Relaxed structures from a DFT study of these cases:
- a 2-atom Ag cluster on θ-TaN(0001), with a full layer of NH in the places of the next N
- a single Ag adatom on θ-TaN(0001), with a full layer of NH in the places of the next N
- a 3-atom Ag cluster on θ-TaN(0001), with a full layer of NH in the places of the next N
- a 4-atom Ag cluster on θ-TaN(0001), with a full layer of NH in the places of the next N
- a 5-atom Ag cluster on θ-TaN(0001), with a full layer of NH in the places of the next N
- a 6-atom Ag cluster on θ-TaN(0001), with a full layer of NH in the places of the next N

They can include metastable forms and reference structures, such as a clean host or a free molecule. Learned potentials proposed many of the starting structures, and made any amorphous part.

A slab (Ag6H12N48Ta48), relaxed in PBEsol with the first 36 atoms held:
114
Lattice="10.1499 0 0 -5.0749 8.79 0 0 0 29.4" pbc="T T F"
Ta 0 0 2
Ta 5.075 0 2
Ta 2.537 1.465 2
Ta 7.612 1.465 2
Ta 0 2.93 2
Ta 5.075 2.93 2
Ta -2.538 4.395 2
Ta 2.537 4.395 2
Ta 0 5.86 2
Ta 5.075 5.86 2
Ta -2.538 7.325 2
Ta 2.537 7.325 2
N 3.383 0 3.44
N 8.458 0 3.44
N 0.846 1.465 3.44
N 5.921 1.465 3.44
N -1.692 2.93 3.44
N 3.383 2.93 3.44
N 0.846 4.395 3.44
N 5.921 4.395 3.44
N -1.692 5.86 3.44
N 3.383 5.86 3.44
N -4.229 7.325 3.44
N 0.846 7.325 3.44
Ta 0 0 4.88
Ta 5.075 0 4.88
Ta 2.537 1.465 4.88
Ta 7.612 1.465 4.88
Ta 0 2.93 4.88
Ta 5.075 2.93 4.88
Ta -2.538 4.395 4.88
Ta 2.537 4.395 4.88
Ta 0 5.86 4.88
Ta 5.075 5.86 4.88
Ta -2.538 7.325 4.88
Ta 2.537 7.325 4.88
N 3.383 0.001 6.307
N 8.457 0 6.309
N 0.845 1.465 6.308
N 5.921 1.466 6.309
N -1.692 2.929 6.309
N 3.383 2.931 6.309
N 0.846 4.395 6.309
N 5.92 4.395 6.308
N -1.691 5.86 6.307
N 3.383 5.86 6.309
N -4.23 7.325 6.307
N 0.846 7.325 6.308
Ta -0.001 0 7.757
Ta 5.075 0 7.757
Ta 2.537 1.466 7.757
Ta 7.612 1.465 7.759
Ta 0 2.93 7.759
Ta 5.074 2.93 7.759
Ta -2.537 4.395 7.757
Ta 2.537 4.395 7.76
Ta 0.001 5.86 7.757
Ta 5.074 5.859 7.757
Ta -2.538 7.325 7.755
Ta 2.537 7.324 7.759
N 3.384 0.001 9.151
N 8.457 0 9.156
N 0.845 1.464 9.156
N 5.921 1.466 9.156
N -1.691 2.929 9.156
N 3.383 2.93 9.159
N 0.846 4.395 9.159
N 5.922 4.395 9.155
N -1.692 5.859 9.151
N 3.383 5.86 9.159
N 0.845 7.326 9.155
N 5.919 7.325 9.152
Ta 5.075 0.002 10.61
Ta 10.147 -0.001 10.61
Ta 2.535 1.464 10.613
Ta 7.612 1.465 10.621
Ta 0 2.929 10.619
Ta 5.075 2.93 10.619
Ta -2.536 4.393 10.61
Ta 2.537 4.395 10.619
Ta 0 5.862 10.613
Ta 5.076 5.859 10.613
Ta -2.538 7.325 10.606
Ta 2.537 7.325 10.619
N 0.847 1.463 11.841
N 5.92 1.465 11.846
N -1.692 2.93 11.846
N 3.384 2.928 11.844
N 0.844 4.395 11.844
N 5.921 4.397 11.841
N -1.693 5.863 11.828
N 3.384 5.861 11.844
N -4.227 7.324 11.829
N 0.843 7.324 11.841
N -1.694 8.788 11.829
N 3.383 8.789 11.846
H 0.855 1.42 12.868
H 5.91 1.455 12.877
H -1.696 2.945 12.877
H 3.389 2.905 12.865
H 0.821 4.402 12.865
H 5.956 4.424 12.868
H -1.73 5.848 12.859
H 3.401 5.877 12.865
H 0.802 7.34 12.868
H -4.22 7.363 12.86
H -1.664 8.763 12.859
H 3.395 8.786 12.877
Ag 5.138 0.185 14.938
Ag -2.386 4.257 14.94
Ag 4.904 8.736 14.933
Ag 2.478 0.1 15.14
Ag 6.307 6.475 15.135
Ag -1.129 6.604 15.132

A slab (Ag6H12N48Ta48, net moment 0.9 μB), relaxed in r2SCAN+rVV10 with the first 36 atoms held:
114
Lattice="10.1499 0 0 -5.0749 8.79 0 0 0 29.4" pbc="T T F"
Ta 0 0 2
Ta 5.075 0 2
Ta 2.537 1.465 2
Ta 7.612 1.465 2
Ta 0 2.93 2
Ta 5.075 2.93 2
Ta -2.538 4.395 2
Ta 2.537 4.395 2
Ta 0 5.86 2
Ta 5.075 5.86 2
Ta -2.538 7.325 2
Ta 2.537 7.325 2
N 3.383 0 3.44
N 8.458 0 3.44
N 0.846 1.465 3.44
N 5.921 1.465 3.44
N -1.692 2.93 3.44
N 3.383 2.93 3.44
N 0.846 4.395 3.44
N 5.921 4.395 3.44
N -1.692 5.86 3.44
N 3.383 5.86 3.44
N -4.229 7.325 3.44
N 0.846 7.325 3.44
Ta 0 0 4.88
Ta 5.075 0 4.88
Ta 2.537 1.465 4.88
Ta 7.612 1.465 4.88
Ta 0 2.93 4.88
Ta 5.075 2.93 4.88
Ta -2.538 4.395 4.88
Ta 2.537 4.395 4.88
Ta 0 5.86 4.88
Ta 5.075 5.86 4.88
Ta -2.538 7.325 4.88
Ta 2.537 7.325 4.88
N 3.383 0 6.314
N 8.457 0 6.316
N 0.845 1.465 6.314
N 5.921 1.465 6.314
N -1.692 2.93 6.314
N 3.383 2.93 6.316
N 0.846 4.395 6.314
N 5.92 4.395 6.314
N -1.692 5.86 6.315
N 3.383 5.86 6.314
N -4.23 7.325 6.314
N 0.846 7.325 6.314
Ta -0.001 0 7.769
Ta 5.075 0 7.77
Ta 2.537 1.465 7.769
Ta 7.612 1.465 7.769
Ta 0 2.93 7.77
Ta 5.074 2.93 7.77
Ta -2.538 4.394 7.769
Ta 2.537 4.395 7.771
Ta 0.001 5.86 7.769
Ta 5.074 5.859 7.769
Ta -2.538 7.325 7.766
Ta 2.537 7.325 7.77
N 3.391 0.001 9.169
N 8.459 0 9.171
N 0.842 1.469 9.173
N 5.917 1.459 9.173
N -1.686 2.931 9.172
N 3.382 2.93 9.173
N 0.843 4.39 9.175
N 5.918 4.4 9.173
N -1.692 5.858 9.166
N 3.389 5.859 9.176
N 0.843 7.332 9.174
N 5.916 7.321 9.169
Ta 5.077 0.002 10.648
Ta 10.132 0.001 10.639
Ta 2.544 1.479 10.636
Ta 7.62 1.452 10.638
Ta 0 2.93 10.644
Ta 5.059 2.932 10.639
Ta -2.53 4.407 10.639
Ta 2.545 4.381 10.644
Ta -0.013 5.859 10.636
Ta 5.075 5.859 10.641
Ta -2.53 7.311 10.626
Ta 2.545 7.337 10.639
N 8.453 0 11.87
N 0.856 1.454 11.866
N 5.931 1.483 11.873
N 3.384 2.928 11.87
N 8.445 2.925 11.871
N 0.851 4.407 11.87
N 5.927 4.383 11.867
N -1.691 5.865 11.851
N 3.371 5.862 11.87
N -4.216 7.335 11.85
N 0.853 7.31 11.867
N -1.713 8.787 11.85
H 0.889 1.433 12.884
H 5.971 1.565 12.89
H 3.391 2.906 12.883
H 8.446 2.887 12.891
H 0.842 4.428 12.884
H 5.932 4.385 12.886
H -1.727 5.858 12.869
H 3.363 5.874 12.884
H 0.852 7.264 12.885
H -4.194 7.379 12.869
H -1.731 8.76 12.87
H 3.34 8.785 12.888
Ag 5.174 0.183 14.749
Ag -2.373 4.25 14.841
Ag 4.927 8.764 14.874
Ag 2.513 0.122 15.144
Ag 6.321 6.478 15.116
Ag -1.089 6.602 15.119

A slab (Ag6H12N48Ta48), relaxed in RPBE with the first 36 atoms held:
114
Lattice="10.1499 0 0 -5.0749 8.79 0 0 0 29.4" pbc="T T F"
Ta 0 0 2
Ta 5.075 0 2
Ta 2.537 1.465 2
Ta 7.612 1.465 2
Ta 0 2.93 2
Ta 5.075 2.93 2
Ta -2.538 4.395 2
Ta 2.537 4.395 2
Ta 0 5.86 2
Ta 5.075 5.86 2
Ta -2.538 7.325 2
Ta 2.537 7.325 2
N 3.383 0 3.44
N 8.458 0 3.44
N 0.846 1.465 3.44
N 5.921 1.465 3.44
N -1.692 2.93 3.44
N 3.383 2.93 3.44
N 0.846 4.395 3.44
N 5.921 4.395 3.44
N -1.692 5.86 3.44
N 3.383 5.86 3.44
N -4.229 7.325 3.44
N 0.846 7.325 3.44
Ta 0 0 4.88
Ta 5.075 0 4.88
Ta 2.537 1.465 4.88
Ta 7.612 1.465 4.88
Ta 0 2.93 4.88
Ta 5.075 2.93 4.88
Ta -2.538 4.395 4.88
Ta 2.537 4.395 4.88
Ta 0 5.86 4.88
Ta 5.075 5.86 4.88
Ta -2.538 7.325 4.88
Ta 2.537 7.325 4.88
N 3.383 0 6.335
N 8.458 0 6.336
N 0.846 1.465 6.335
N 5.921 1.465 6.336
N -1.692 2.93 6.336
N 3.383 2.93 6.335
N 0.846 4.395 6.335
N 5.921 4.395 6.335
N -1.692 5.86 6.335
N 3.383 5.86 6.335
N -4.229 7.325 6.335
N 0.846 7.325 6.335
Ta 0 0 7.814
Ta 5.075 0 7.814
Ta 2.537 1.465 7.814
Ta 7.612 1.465 7.814
Ta 0 2.93 7.814
Ta 5.075 2.93 7.814
Ta -2.537 4.395 7.814
Ta 2.537 4.395 7.815
Ta 0 5.86 7.814
Ta 5.075 5.86 7.814
Ta -2.538 7.325 7.814
Ta 2.537 7.325 7.814
N 3.383 0 9.24
N 8.458 0 9.24
N 0.846 1.464 9.24
N 5.92 1.465 9.24
N -1.692 2.93 9.24
N 3.383 2.929 9.241
N 0.845 4.395 9.241
N 5.921 4.395 9.24
N -1.692 5.86 9.24
N 3.384 5.86 9.241
N -4.229 7.325 9.24
N 0.845 7.325 9.24
Ta 5.074 0.001 10.724
Ta 2.537 1.465 10.726
Ta 7.612 1.465 10.725
Ta 0 2.929 10.726
Ta 5.076 2.931 10.726
Ta -2.537 4.395 10.724
Ta 2.537 4.395 10.726
Ta 0 5.86 10.726
Ta 5.075 5.86 10.726
Ta -2.538 7.325 10.725
Ta 2.536 7.325 10.726
Ta -5.075 8.789 10.724
N 3.383 0 11.981
N 8.459 0 11.981
N 0.845 1.464 11.981
N 5.921 1.465 11.98
N -1.692 2.93 11.98
N 3.384 2.929 11.981
N 0.845 4.395 11.981
N 5.922 4.395 11.98
N -1.692 5.86 11.98
N 3.384 5.86 11.982
N -4.229 7.325 11.981
N 0.845 7.326 11.981
H 8.466 0.001 12.998
H 0.844 1.453 12.998
H 5.918 1.46 12.998
H -1.695 2.935 12.998
H 3.384 2.927 12.999
H 0.843 4.395 12.999
H 5.931 4.4 12.998
H -1.699 5.858 12.998
H 3.387 5.862 12.999
H -4.228 7.332 12.998
H 0.836 7.332 12.999
H -1.688 8.785 12.999
Ag 5.247 0.12 16.473
Ag 9.866 0.131 16.473
Ag 2.483 0.154 16.531
Ag 7.551 4.125 16.488
Ag -1.189 6.505 16.545
Ag 6.146 6.51 16.535

A slab (Ag6H12N48Ta48, net moment 0.7 μB), relaxed in r2SCAN+rVV10 with the first 36 atoms held:
114
Lattice="10.1499 0 0 -5.0749 8.79 0 0 0 29.4" pbc="T T F"
Ta 0 0 2
Ta 5.075 0 2
Ta 2.537 1.465 2
Ta 7.612 1.465 2
Ta 0 2.93 2
Ta 5.075 2.93 2
Ta -2.538 4.395 2
Ta 2.537 4.395 2
Ta 0 5.86 2
Ta 5.075 5.86 2
Ta -2.538 7.325 2
Ta 2.537 7.325 2
N 3.383 0 3.44
N 8.458 0 3.44
N 0.846 1.465 3.44
N 5.921 1.465 3.44
N -1.692 2.93 3.44
N 3.383 2.93 3.44
N 0.846 4.395 3.44
N 5.921 4.395 3.44
N -1.692 5.86 3.44
N 3.383 5.86 3.44
N -4.229 7.325 3.44
N 0.846 7.325 3.44
Ta 0 0 4.88
Ta 5.075 0 4.88
Ta 2.537 1.465 4.88
Ta 7.612 1.465 4.88
Ta 0 2.93 4.88
Ta 5.075 2.93 4.88
Ta -2.538 4.395 4.88
Ta 2.537 4.395 4.88
Ta 0 5.86 4.88
Ta 5.075 5.86 4.88
Ta -2.538 7.325 4.88
Ta 2.537 7.325 4.88
N 3.384 0 6.315
N 0.846 1.464 6.314
N 5.92 1.466 6.315
N -1.693 2.93 6.314
N 3.383 2.931 6.315
N 0.845 4.394 6.314
N 5.92 4.396 6.315
N -1.691 5.86 6.315
N 3.382 5.861 6.316
N -4.228 7.325 6.315
N 0.847 7.325 6.316
N 3.382 8.788 6.316
Ta 5.078 -0.001 7.77
Ta 2.538 1.466 7.767
Ta 7.61 1.462 7.766
Ta -0.001 2.928 7.766
Ta 5.073 2.933 7.769
Ta -2.538 4.396 7.767
Ta 2.535 4.399 7.771
Ta 0.004 5.86 7.771
Ta 5.073 5.862 7.77
Ta -2.534 7.325 7.769
Ta 2.536 7.323 7.779
Ta 5.073 8.787 7.766
N 3.391 0.002 9.173
N 0.842 1.465 9.166
N 5.915 1.466 9.169
N -1.69 2.928 9.166
N 3.382 2.932 9.173
N 0.842 4.389 9.173
N 5.918 4.403 9.172
N -1.689 5.86 9.173
N 3.382 5.864 9.185
N -4.225 7.321 9.169
N 0.85 7.326 9.185
N 3.379 8.784 9.177
Ta 5.085 0.009 10.637
Ta 7.603 1.447 10.625
Ta 2.543 1.48 10.632
Ta -0.006 2.921 10.635
Ta 5.053 2.946 10.642
Ta -2.528 4.408 10.632
Ta 2.524 4.402 10.64
Ta 0.012 5.852 10.641
Ta 5.077 5.873 10.637
Ta -2.512 7.314 10.642
Ta 5.063 8.773 10.625
Ta 2.534 7.32 10.686
N 0.848 1.449 11.845
N 8.442 2.924 11.845
N 3.371 0.01 11.866
N 8.483 0.045 11.862
N 5.918 1.494 11.858
N 3.379 2.927 11.87
N 0.833 4.373 11.87
N 5.935 4.39 11.866
N 3.412 5.814 11.913
N -1.692 5.855 11.87
N -4.203 7.337 11.858
N 0.793 7.327 11.912
H 8.608 0.262 12.85
H 3.321 0.028 12.882
H 0.865 1.423 12.866
H 5.966 1.523 12.875
H 3.38 2.877 12.883
H 8.41 2.927 12.866
H 0.812 4.336 12.884
H 5.976 4.355 12.882
H 3.65 5.526 12.863
H -1.736 5.83 12.882
H -4.203 7.393 12.875
H 0.43 7.39 12.864
Ag 2.463 7.179 13.837
Ag 1.771 0.737 15.129
Ag -0.526 2.072 15.13
Ag 7.297 3.355 15.115
Ag 7.253 0.666 15.196
Ag 4.562 8.105 15.196

A slab (Ag6H12N48Ta48), relaxed in RPBE with the first 36 atoms held:
114
Lattice="10.1499 0 0 -5.0749 8.79 0 0 0 29.4" pbc="T T F"
Ta 0 0 2
Ta 5.075 0 2
Ta 2.537 1.465 2
Ta 7.612 1.465 2
Ta 0 2.93 2
Ta 5.075 2.93 2
Ta -2.538 4.395 2
Ta 2.537 4.395 2
Ta 0 5.86 2
Ta 5.075 5.86 2
Ta -2.538 7.325 2
Ta 2.537 7.325 2
N 3.383 0 3.44
N 8.458 0 3.44
N 0.846 1.465 3.44
N 5.921 1.465 3.44
N -1.692 2.93 3.44
N 3.383 2.93 3.44
N 0.846 4.395 3.44
N 5.921 4.395 3.44
N -1.692 5.86 3.44
N 3.383 5.86 3.44
N -4.229 7.325 3.44
N 0.846 7.325 3.44
Ta 0 0 4.88
Ta 5.075 0 4.88
Ta 2.537 1.465 4.88
Ta 7.612 1.465 4.88
Ta 0 2.93 4.88
Ta 5.075 2.93 4.88
Ta -2.538 4.395 4.88
Ta 2.537 4.395 4.88
Ta 0 5.86 4.88
Ta 5.075 5.86 4.88
Ta -2.538 7.325 4.88
Ta 2.537 7.325 4.88
N 3.383 0 6.335
N 8.458 0 6.335
N 0.846 1.465 6.335
N 5.92 1.465 6.335
N -1.692 2.93 6.335
N 3.383 2.93 6.335
N 0.846 4.395 6.335
N 5.92 4.395 6.335
N -1.692 5.86 6.335
N 3.383 5.86 6.335
N -4.229 7.325 6.335
N 0.846 7.325 6.335
Ta 0 0 7.814
Ta 5.075 0 7.814
Ta 2.537 1.465 7.814
Ta 7.612 1.465 7.814
Ta 0 2.93 7.814
Ta 5.075 2.93 7.814
Ta -2.538 4.395 7.814
Ta 2.537 4.395 7.815
Ta 0 5.86 7.814
Ta 5.075 5.86 7.814
Ta -2.538 7.325 7.814
Ta 2.537 7.325 7.814
N 3.383 0.001 9.24
N 8.458 0 9.239
N 0.846 1.465 9.24
N 5.92 1.465 9.24
N -1.692 2.93 9.24
N 3.383 2.93 9.24
N 0.846 4.395 9.24
N 5.921 4.395 9.24
N -1.692 5.859 9.24
N 3.383 5.86 9.24
N -4.23 7.325 9.24
N 0.845 7.325 9.24
Ta 0 0 10.725
Ta 5.074 0 10.726
Ta 2.537 1.465 10.726
Ta 7.612 1.465 10.724
Ta 0 2.93 10.725
Ta 5.075 2.93 10.724
Ta -2.537 4.395 10.726
Ta 2.538 4.395 10.726
Ta -0.001 5.86 10.726
Ta 5.075 5.86 10.726
Ta -2.538 7.325 10.724
Ta 2.537 7.325 10.725
N 3.382 -0.001 11.982
N 8.458 0.001 11.98
N 0.845 1.465 11.982
N 5.921 1.466 11.982
N -1.692 2.929 11.981
N 3.384 2.93 11.982
N 0.845 4.394 11.982
N 5.921 4.394 11.982
N -1.693 5.861 11.982
N 3.383 5.86 11.982
N -4.228 7.326 11.982
N 0.846 7.325 11.982
H 3.381 0 13
H 8.458 0.001 12.998
H 0.842 1.459 12.999
H 5.928 1.466 12.999
H 3.383 2.929 13
H 8.453 2.924 12.999
H 0.845 4.394 13
H 5.922 4.393 13
H -1.692 5.86 13
H 3.381 5.868 12.999
H -4.232 7.332 13
H 0.853 7.326 12.999
Ag 6.978 0.253 16.829
Ag 1.597 0.794 16.821
Ag -0.901 1.927 16.835
Ag 6.713 2.978 16.832
Ag 2.271 6.325 16.833
Ag 4.501 7.912 16.823
